Relaxed point defects in HfO2 (P21/c)

Each is one defect in a periodic cell, named by the atoms that it adds and removes. Nearby atoms may have rearranged, and its site needn't be the most stable one. Unless it was free, the lattice is the bulk crystal's, which may come from another functional.

As in place of one Hf atom (AsHf23O48, charge +1), loosely relaxed in r2SCAN:
72
Lattice="5.9795 -5.1809 -5.2321 5.9795 5.1809 -5.2321 3.3849 0 10.4436" pbc="T T T"
O 8.531 0.896 -7.063
Hf 10.177 -0.286 -6.731
Hf 7.358 2.354 -6.352
O 8.971 -1.756 -5.955
O 10.848 1.263 -5.435
O 11.288 -1.293 -5.097
O 6.202 -1.178 -5.125
O 6.241 4.293 -4.894
O 7.85 -3.667 -4.38
O 8.06 1.711 -4.441
Hf 9.762 2.796 -4.166
Hf 9.734 -2.418 -4.112
Hf 6.871 0.229 -3.706
Hf 11.987 0.204 -3.739
O 8.549 -0.93 -3.408
O 5.479 -3.992 -2.921
O 10.396 1.312 -2.792
O 5.317 1.354 -2.727
O 5.766 -1.381 -2.507
O 10.897 -1.358 -2.518
O 5.884 3.881 -2.459
O 7.612 -4.376 -1.863
O 12.69 0.888 -1.872
O 2.511 0.888 -1.821
O 7.623 0.857 -1.816
Hf 4.211 -0.217 -1.538
Hf 9.346 -0.221 -1.546
Hf 14.441 -0.12 -1.54
Hf 6.452 -2.792 -1.116
Hf 6.471 2.352 -1.063
O 3.035 -1.694 -0.774
O 8.169 -1.743 -0.829
O 8.166 3.466 -0.78
O 4.863 1.242 -0.107
O 9.988 1.256 -0.143
O 5.371 -1.28 0.109
O 10.481 -1.255 0.1
O 7.203 -3.501 0.737
O 7.195 1.702 0.8
O 12.317 1.687 0.766
Hf 8.903 -2.376 1.064
Hf 8.897 2.816 1.113
Hf 6.007 0.212 1.513
Hf 11.126 0.208 1.496
As 1.012 0.142 1.738
O 2.521 -0.87 1.849
O 7.707 -0.899 1.812
O 7.711 4.306 1.814
O 12.818 -0.929 1.874
O 9.587 -3.865 2.4
O 4.42 1.305 2.49
O 9.587 1.316 2.47
O 4.858 -1.341 2.718
O 10.022 -1.34 2.715
O 10.019 3.848 2.796
O 6.77 0.917 3.375
Hf 8.462 -0.195 3.688
Hf 3.409 -0.231 3.753
Hf 5.57 -2.811 4.135
Hf 10.63 -2.838 4.09
Hf 5.624 2.395 4.138
O 7.205 -1.617 4.436
O 7.367 3.511 4.459
O 8.929 -3.671 4.833
O 4.051 1.265 5.072
O 9.147 1.367 5.082
O 4.485 -1.261 5.374
O 6.368 1.729 6.01
Hf 8.062 -2.39 6.237
Hf 8.069 2.856 6.323
Hf 5.192 0.225 6.736
O 6.859 -0.898 7.047

As in place of one Hf atom (AsHf23O48, charge -1), loosely relaxed in r2SCAN:
72
Lattice="5.9795 -5.1809 -5.2321 5.9795 5.1809 -5.2321 3.3849 0 10.4436" pbc="T T T"
O 8.427 0.835 -7.013
Hf 10.197 -0.207 -6.778
Hf 7.276 -2.81 -6.328
Hf 7.274 2.401 -6.321
O 9.003 -1.715 -5.994
O 10.83 1.255 -5.285
O 6.139 3.81 -5.269
O 6.233 -1.263 -5.102
O 11.347 -1.248 -5.086
O 8.076 -3.472 -4.408
O 8.025 1.774 -4.396
Hf 9.769 2.783 -4.164
Hf 9.799 -2.329 -4.144
Hf 6.862 0.22 -3.718
Hf 11.993 0.225 -3.69
O 8.6 -0.856 -3.422
O 5.305 1.296 -2.754
O 10.41 1.348 -2.723
O 5.151 -3.724 -2.575
O 5.836 -1.297 -2.498
O 10.896 -1.31 -2.489
O 5.667 3.747 -2.426
O 7.676 -4.257 -1.886
O 2.508 0.876 -1.808
O 7.623 0.89 -1.819
O 12.742 0.908 -1.848
Hf 4.222 -0.217 -1.547
Hf 9.318 -0.208 -1.527
Hf 14.482 -0.207 -1.528
Hf 6.383 -2.791 -1.095
Hf 6.426 2.372 -1.106
O 3.047 -1.722 -0.8
O 8.142 -1.714 -0.82
O 8.159 3.5 -0.836
O 4.875 1.258 -0.126
O 9.98 1.269 -0.127
O 5.361 -1.262 0.108
O 10.44 -1.248 0.124
O 7.203 -3.502 0.742
O 7.192 1.725 0.791
O 12.287 1.717 0.794
Hf 8.891 -2.374 1.065
Hf 8.903 2.825 1.07
Hf 6.015 0.235 1.516
Hf 11.112 0.227 1.537
As 1.254 0.313 1.642
O 7.702 -0.89 1.803
O 12.803 -0.869 1.808
O 2.723 -0.755 1.794
O 7.72 4.297 1.815
O 9.588 -3.855 2.428
O 9.523 1.35 2.478
O 4.459 1.356 2.486
O 4.935 -1.328 2.729
O 10.004 -1.339 2.726
O 10.069 3.855 2.664
O 6.76 0.901 3.393
Hf 3.438 -0.214 3.738
Hf 8.458 -0.222 3.709
Hf 5.593 -2.811 4.145
Hf 5.595 2.4 4.147
O 7.249 -1.663 4.44
O 7.21 3.551 4.438
O 9.026 -3.795 4.948
O 9.117 1.22 5.099
O 4.022 1.268 5.089
O 4.501 -1.243 5.326
O 6.344 1.724 6.011
Hf 8.074 -2.428 6.314
Hf 8.07 2.862 6.303
Hf 5.185 0.221 6.738
O 6.881 -0.888 7.037

As in place of one Hf atom (AsHf23O48, atomic moments summing to 0.9 μB), loosely relaxed in r2SCAN:
72
Lattice="5.9795 -5.1809 -5.2321 5.9795 5.1809 -5.2321 3.3849 0 10.4436" pbc="T T T"
O 8.466 0.873 -7.025
Hf 10.192 -0.225 -6.766
Hf 7.257 -2.811 -6.341
Hf 7.294 2.407 -6.317
O 8.996 -1.737 -5.989
O 10.83 1.27 -5.339
O 11.322 -1.253 -5.096
O 6.223 -1.232 -5.115
O 6.215 3.951 -5.149
O 7.987 -3.523 -4.391
O 8.035 1.757 -4.403
Hf 9.769 2.781 -4.168
Hf 9.777 -2.359 -4.133
Hf 6.862 0.226 -3.709
Hf 11.995 0.218 -3.706
O 8.583 -0.874 -3.422
O 5.293 -3.821 -2.689
O 5.305 1.33 -2.737
O 10.409 1.335 -2.744
O 5.805 -1.317 -2.504
O 10.902 -1.329 -2.505
O 5.76 3.808 -2.454
O 7.642 -4.306 -1.874
O 2.499 0.878 -1.805
O 7.618 0.875 -1.811
O 12.726 0.892 -1.846
Hf 4.213 -0.204 -1.542
Hf 9.33 -0.21 -1.533
Hf 14.472 -0.175 -1.53
Hf 6.401 -2.775 -1.097
Hf 6.442 2.373 -1.092
O 3.053 -1.717 -0.799
O 8.155 -1.73 -0.831
O 8.164 3.487 -0.82
O 4.866 1.259 -0.115
O 9.981 1.267 -0.128
O 5.367 -1.259 0.106
O 10.459 -1.247 0.111
O 7.199 -3.492 0.743
O 7.185 1.73 0.802
O 12.296 1.717 0.788
Hf 8.894 -2.367 1.064
Hf 8.901 2.823 1.085
Hf 6.011 0.233 1.515
Hf 11.115 0.229 1.526
As 1.168 0.263 1.687
O 7.707 -0.881 1.799
O 12.814 -0.877 1.824
O 2.636 -0.796 1.806
O 7.723 4.311 1.806
O 9.576 -3.844 2.432
O 4.436 1.339 2.493
O 9.542 1.347 2.484
O 4.894 -1.333 2.718
O 10.016 -1.328 2.721
O 10.049 3.859 2.705
O 6.751 0.894 3.397
Hf 3.431 -0.219 3.746
Hf 8.459 -0.205 3.701
Hf 5.585 -2.813 4.14
Hf 5.604 2.401 4.144
O 7.25 -1.665 4.425
O 7.29 3.51 4.43
O 9.015 -3.786 4.953
O 4.025 1.266 5.09
O 9.123 1.276 5.097
O 4.502 -1.246 5.34
O 6.344 1.737 6.017
Hf 8.066 -2.405 6.287
Hf 8.073 2.864 6.314
Hf 5.182 0.229 6.741
O 6.875 -0.877 7.031

As in place of one Hf atom (AsHf23O48, charge +1), loosely relaxed in HSE06:
72
Lattice="5.9795 -5.1809 -5.2321 5.9795 5.1809 -5.2321 3.3849 0 10.4436" pbc="T T T"
O 8.544 0.9 -7.081
Hf 10.18 -0.294 -6.728
Hf 7.369 2.342 -6.36
O 8.965 -1.752 -5.939
O 10.855 1.264 -5.441
O 11.278 -1.293 -5.089
O 6.191 -1.17 -5.123
O 6.23 4.323 -4.86
O 8.074 1.694 -4.46
O 7.842 -3.689 -4.387
Hf 9.755 2.803 -4.164
Hf 9.733 -2.419 -4.111
Hf 6.876 0.232 -3.704
Hf 11.989 0.208 -3.735
O 8.542 -0.943 -3.394
O 5.499 -4.001 -2.943
O 10.404 1.311 -2.798
O 5.328 1.352 -2.732
O 5.757 -1.384 -2.503
O 10.889 -1.358 -2.511
O 5.877 3.887 -2.446
O 7.607 -4.375 -1.881
O 12.7 0.904 -1.887
O 2.521 0.899 -1.835
O 7.635 0.871 -1.831
Hf 4.209 -0.221 -1.539
Hf 9.345 -0.223 -1.547
Hf 14.441 -0.119 -1.54
Hf 6.454 -2.796 -1.113
Hf 6.474 2.351 -1.064
O 3.029 -1.687 -0.762
O 8.161 -1.732 -0.813
O 8.159 3.477 -0.765
O 4.871 1.242 -0.111
O 10 1.255 -0.148
O 5.363 -1.283 0.116
O 10.473 -1.258 0.105
O 7.212 -3.514 0.724
O 7.203 1.689 0.785
O 12.325 1.676 0.752
Hf 8.9 -2.374 1.063
Hf 8.894 2.819 1.113
Hf 6.009 0.215 1.513
Hf 11.131 0.206 1.494
As 1.008 0.148 1.738
O 7.697 -0.912 1.828
O 7.703 4.294 1.831
O 2.491 -0.879 1.86
O 12.81 -0.948 1.892
O 9.596 -3.867 2.394
O 4.427 1.3 2.485
O 9.599 1.311 2.462
O 4.842 -1.342 2.722
O 10.013 -1.341 2.718
O 10.01 3.845 2.807
O 6.779 0.932 3.36
Hf 3.401 -0.232 3.75
Hf 8.459 -0.196 3.684
Hf 5.57 -2.813 4.137
Hf 10.633 -2.84 4.088
Hf 5.629 2.394 4.143
O 7.195 -1.603 4.451
O 7.363 3.527 4.477
O 8.925 -3.652 4.812
O 4.061 1.266 5.066
O 9.157 1.377 5.076
O 4.475 -1.26 5.379
O 6.381 1.719 5.998
Hf 8.062 -2.387 6.23
Hf 8.075 2.864 6.323
Hf 5.199 0.229 6.734
O 6.85 -0.91 7.062

As in place of one Hf atom (AsHf23O48, atomic moments summing to 0.9 μB), relaxed in HSE06:
72
Lattice="5.9795 -5.1809 -5.2321 5.9795 5.1809 -5.2321 3.3849 0 10.4436" pbc="T T T"
O 8.465 0.882 -7.039
Hf 10.187 -0.228 -6.772
Hf 7.291 2.407 -6.315
O 8.986 -1.727 -5.969
O 10.834 1.271 -5.334
O 6.201 3.938 -5.153
O 11.318 -1.252 -5.085
O 6.214 -1.236 -5.109
O 8.001 -3.543 -4.406
O 8.042 1.748 -4.413
Hf 9.771 2.772 -4.176
Hf 9.79 -2.344 -4.135
Hf 6.864 0.224 -3.708
Hf 12.002 0.221 -3.701
O 8.577 -0.891 -3.407
O 5.288 -3.811 -2.677
O 5.314 1.315 -2.747
O 10.421 1.332 -2.747
O 5.801 -1.312 -2.499
O 10.893 -1.325 -2.497
O 5.717 3.785 -2.435
O 7.652 -4.292 -1.905
O 12.743 0.911 -1.863
O 2.506 0.891 -1.817
O 7.628 0.89 -1.826
Hf 4.212 -0.207 -1.547
Hf 9.324 -0.212 -1.534
Hf 14.474 -0.183 -1.528
Hf 6.389 -2.772 -1.095
Hf 6.44 2.369 -1.095
O 3.045 -1.708 -0.785
O 8.142 -1.72 -0.819
O 8.154 3.505 -0.811
O 4.875 1.26 -0.122
O 9.99 1.27 -0.134
O 5.358 -1.263 0.11
O 10.443 -1.248 0.117
O 7.21 -3.513 0.718
O 7.193 1.717 0.786
O 12.306 1.7 0.772
Hf 8.886 -2.366 1.059
Hf 8.896 2.824 1.083
Hf 6.013 0.237 1.515
Hf 11.113 0.232 1.529
As 1.22 0.287 1.682
O 7.691 -0.897 1.814
O 12.798 -0.888 1.835
O 2.63 -0.796 1.812
O 7.714 4.295 1.825
O 9.586 -3.845 2.423
O 4.442 1.337 2.485
O 9.544 1.346 2.477
O 4.882 -1.334 2.724
O 10 -1.328 2.725
O 10.041 3.86 2.707
O 6.757 0.908 3.382
Hf 8.454 -0.207 3.701
Hf 3.441 -0.224 3.755
Hf 5.592 -2.818 4.144
Hf 10.64 -2.805 4.094
Hf 5.608 2.401 4.149
O 7.238 -1.65 4.442
O 7.271 3.532 4.45
O 9.023 -3.776 4.939
O 4.035 1.265 5.083
O 9.131 1.273 5.092
O 4.493 -1.247 5.344
O 6.352 1.723 6.004
Hf 8.066 -2.41 6.29
Hf 8.072 2.867 6.317
Hf 5.187 0.23 6.744
O 6.864 -0.894 7.048

As in place of one Hf atom (AsHf23O48, charge -1), loosely relaxed in HSE06:
72
Lattice="5.9795 -5.1809 -5.2321 5.9795 5.1809 -5.2321 3.3849 0 10.4436" pbc="T T T"
O 8.431 0.845 -7.028
Hf 10.196 -0.208 -6.784
Hf 7.277 -2.811 -6.327
Hf 7.275 2.403 -6.32
O 8.996 -1.706 -5.985
O 10.839 1.258 -5.287
O 6.13 3.805 -5.273
O 6.226 -1.265 -5.099
O 11.34 -1.246 -5.083
O 8.083 -3.485 -4.421
O 8.033 1.763 -4.408
Hf 9.771 2.785 -4.166
Hf 9.795 -2.331 -4.146
Hf 6.862 0.219 -3.712
Hf 11.994 0.227 -3.688
O 8.594 -0.863 -3.412
O 5.312 1.298 -2.757
O 10.418 1.347 -2.726
O 5.159 -3.724 -2.575
O 5.829 -1.296 -2.496
O 10.888 -1.309 -2.489
O 5.654 3.74 -2.422
O 7.681 -4.244 -1.896
O 12.748 0.914 -1.857
O 2.515 0.883 -1.818
O 7.63 0.9 -1.829
Hf 4.223 -0.217 -1.548
Hf 9.315 -0.208 -1.528
Hf 14.48 -0.207 -1.527
Hf 6.386 -2.788 -1.092
Hf 6.429 2.371 -1.104
O 3.044 -1.717 -0.793
O 8.136 -1.703 -0.807
O 8.154 3.51 -0.822
O 4.885 1.26 -0.129
O 9.987 1.271 -0.129
O 5.356 -1.263 0.11
O 10.433 -1.25 0.125
O 7.209 -3.51 0.733
O 7.196 1.717 0.785
O 12.296 1.708 0.784
Hf 8.888 -2.369 1.063
Hf 8.899 2.822 1.07
Hf 6.016 0.236 1.519
Hf 11.111 0.228 1.534
As 1.253 0.308 1.645
O 7.696 -0.897 1.815
O 12.796 -0.874 1.813
O 2.723 -0.765 1.804
O 7.715 4.289 1.827
O 9.593 -3.853 2.424
O 9.531 1.349 2.476
O 4.467 1.355 2.484
O 4.93 -1.329 2.738
O 9.999 -1.339 2.73
O 10.059 3.859 2.666
O 6.766 0.907 3.386
Hf 3.434 -0.213 3.732
Hf 8.456 -0.225 3.707
Hf 5.595 -2.815 4.146
Hf 5.595 2.4 4.144
O 7.198 3.562 4.449
O 7.244 -1.657 4.45
O 9.03 -3.792 4.943
O 9.128 1.217 5.095
O 4.03 1.266 5.088
O 4.492 -1.243 5.33
O 6.349 1.716 5.998
Hf 8.073 -2.427 6.314
Hf 8.066 2.863 6.301
Hf 5.187 0.224 6.744
O 6.875 -0.896 7.046
